Relaxed structures from a DFT study of the aqueous equilibrium [MoO4]²⁻ + C4H6O5 ⇌ [MoO2(C4H3O5)(OH)]²⁻ + H2O; ligand, in any protonation state: L-malate

They can include metastable forms and fragments. Learned potentials proposed many of the starting structures.

A dissolved species (4 C, 4 H, 1 Mo and 8 O atoms, charge -2, singlet), relaxed in B3LYP-D4 in a continuum of water:
17
pbc="F F F"
Mo -1.303 0.962 1.022
O 0.618 1.135 0.793
C 1.242 0.617 -0.359
C 1.574 -0.867 -0.166
C 0.376 -1.75 0.177
O -0.729 -1.192 0.512
O 0.519 -2.988 0.129
C 0.299 0.818 -1.558
O -0.914 1.053 -1.224
O 0.721 0.72 -2.721
H 2.174 1.173 -0.548
H 2.063 -1.271 -1.065
H 2.298 -0.963 0.66
O -1.836 2.596 0.98
O -1.262 0.565 2.698
O -2.97 0.169 0.437
H -2.871 -0.775 0.232

A dissolved species (4 C, 4 H, 1 Mo and 8 O atoms, charge -2, singlet), relaxed in B3LYP-D4 in a continuum of water:
17
pbc="F F F"
Mo 1.746 -1.898 1.311
O 0.443 -0.445 1.291
C -0.44 -0.035 0.282
C -0.227 1.468 -0.004
C -1.374 2.208 -0.671
O -2.001 1.614 -1.667
O -1.7 3.337 -0.319
C -0.254 -0.911 -0.966
O 0.561 -1.859 -0.868
O -0.927 -0.635 -2.002
H -1.48 -0.19 0.628
H 0.667 1.604 -0.637
H -0.033 1.968 0.952
O 3.143 -1.767 0.276
O 2.332 -1.593 2.923
O 1.154 -3.539 1.333
H -1.607 0.673 -1.861

A dissolved species (4 C, 6 H, 1 Mo and 9 O atoms, charge -2, singlet), relaxed in B3LYP-D4 in a continuum of water:
20
pbc="F F F"
Mo 1.913 0.916 0.641
O 0.233 0.219 -0.705
C -0.993 -0.206 -0.111
C -1.082 -1.741 -0.095
C -0.737 -2.387 -1.445
O -1.306 -3.451 -1.768
O 0.161 -1.806 -2.147
C -1.05 0.363 1.305
O 0.048 0.876 1.738
O -2.095 0.296 1.961
H -1.835 0.213 -0.686
H -2.086 -2.05 0.222
H -0.359 -2.142 0.636
O 2.626 1.972 1.828
O 2.771 1.207 -0.847
O 2.369 -0.69 1.114
O 0.722 2.948 -0.038
H 0.434 -0.504 -1.409
H 0.072 3.206 0.635
H 0.194 2.76 -0.831

A dissolved species (4 C, 4 H, 1 Mo and 8 O atoms, charge -2, singlet), relaxed in B3LYP-D4 in a continuum of water:
17
pbc="F F F"
Mo -1.328 0.901 1.041
O 0.594 1.076 0.846
C 1.235 0.57 -0.303
C 1.622 -0.897 -0.101
C 0.454 -1.815 0.26
O -0.674 -1.289 0.548
O 0.656 -3.049 0.266
C 0.285 0.733 -1.502
O -0.935 0.958 -1.168
O 0.699 0.625 -2.665
H 2.145 1.161 -0.5
H 2.114 -1.291 -1.003
H 2.359 -0.961 0.715
O -1.725 2.574 1.104
O -1.439 0.375 2.677
O -2.991 0.174 0.376
H -3.072 0.155 -0.591

A dissolved species (4 C, 4 H, 1 Mo and 8 O atoms, charge -2, singlet), relaxed in B3LYP-D4 in a continuum of water:
17
pbc="F F F"
Mo 1.843 -0.976 1.297
O 0.923 -0.096 -0.261
C -0.091 0.88 -0.159
C -1.438 0.294 -0.619
C -1.396 -0.37 -1.982
O -0.27 -0.994 -2.304
O -2.35 -0.382 -2.746
C -0.184 1.374 1.287
O -0.94 2.314 1.586
O 0.561 0.732 2.101
H 0.17 1.742 -0.798
H -2.216 1.067 -0.632
H -1.752 -0.49 0.094
O 2.598 -2.089 0.185
O 0.969 -1.99 2.412
O 3.17 -0.185 2.106
H 0.404 -0.831 -1.565

A dissolved species with 12 outer waters (4 C, 28 H, 1 Mo and 20 O atoms, charge -2, singlet), relaxed in B3LYP-D4 in a continuum of water:
53
pbc="F F F"
Mo -0.505 1.308 1.754
O 1.408 1.628 1.386
C 1.924 1.4 0.097
C 2.346 -0.066 -0.049
C 1.234 -1.047 0.279
O 0.092 -0.601 0.631
O 1.46 -2.277 0.163
C 0.852 1.786 -0.93
O -0.315 1.955 -0.447
O 1.149 1.89 -2.139
H 2.802 2.045 -0.068
H 2.698 -0.274 -1.071
H 3.192 -0.268 0.625
O -1.023 2.893 2.147
O -0.251 0.533 3.261
O -2.21 0.608 1.222
H -2.344 -0.387 1.162
O 4.11 -1.814 3.229
H 3.749 -0.901 3.173
H 4.084 -2.173 2.316
O 3.737 1.624 -3.051
H 4.132 0.888 -2.56
H 2.822 1.697 -2.69
O 4.047 -2.999 0.652
H 3.114 -2.795 0.396
H 4.072 -3.961 0.765
O -2.318 2.763 -2.198
H -2.048 2.217 -2.962
H -1.607 2.567 -1.544
O -4.231 1.329 3.024
H -5.019 1.397 2.466
H -3.511 1.087 2.399
O -0.815 0.934 -3.758
H -0.501 0.744 -4.655
H -0.051 1.341 -3.281
O 3.141 0.824 3.345
H 2.504 1.113 2.647
H 3.889 1.434 3.259
O -2.896 -1.947 1.046
H -2.158 -2.578 0.865
H -3.362 -1.838 0.185
O -3.961 -1.277 -1.457
H -4.138 -0.336 -1.221
H -3.016 -1.261 -1.745
O -4.141 1.39 -0.62
H -3.489 1.189 0.088
H -3.603 1.899 -1.271
O -1.262 -1.165 -1.978
H -0.913 -0.858 -1.121
H -1.086 -0.435 -2.614
O -0.822 -3.74 0.61
H 0.007 -3.226 0.433
H -0.973 -4.256 -0.196

A dissolved species with 12 outer waters (4 C, 28 H, 1 Mo and 20 O atoms, charge -2, singlet), relaxed in B3LYP-D4 in a continuum of water:
53
pbc="F F F"
Mo -1.36 0.859 0.064
O 0.527 1.215 -0.199
C 1.166 0.853 -1.395
C 1.662 -0.594 -1.315
C 0.586 -1.592 -0.919
O -0.562 -1.175 -0.571
O 0.877 -2.817 -0.93
C 0.157 1.029 -2.541
O -1.057 1.114 -2.157
O 0.537 1.045 -3.727
H 2.023 1.523 -1.573
H 2.104 -0.911 -2.272
H 2.461 -0.658 -0.559
O -1.929 2.491 0.176
O -1.221 0.334 1.714
O -2.954 0.007 -0.491
H -3.039 -0.989 -0.412
O -0.702 3.623 2.488
H -0.769 2.918 3.15
H -1.218 3.289 1.725
O 1.294 -0.59 2.598
H 1.224 -1.537 2.342
H 0.43 -0.218 2.327
O -1.449 0.115 -5.345
H -1.035 -0.172 -6.172
H -0.715 0.524 -4.818
O 1.768 3.7 1.294
H 0.925 3.675 1.814
H 2.269 4.444 1.661
O 0.653 -3.262 1.903
H -0.284 -3.024 2.084
H 0.723 -3.255 0.928
O 3.162 1.296 1.786
H 2.498 0.601 2.008
H 2.639 2.105 1.587
O -1.934 -2.009 -3.604
H -2.141 -2.796 -4.128
H -1.796 -1.294 -4.268
O -1.424 -4.314 -1.147
H -1.332 -5.073 -0.552
H -0.583 -3.801 -1.036
O -3.32 -2.616 -0.015
H -2.952 -2.565 0.896
H -2.685 -3.212 -0.48
O 0.065 4.354 -0.944
H 0.747 4.171 -0.265
H -0.67 3.767 -0.685
O -1.935 -2.259 2.377
H -1.709 -1.311 2.24
H -2.319 -2.311 3.265
O 4.59 1.85 4.057
H 3.955 1.812 4.787
H 4.053 1.643 3.249
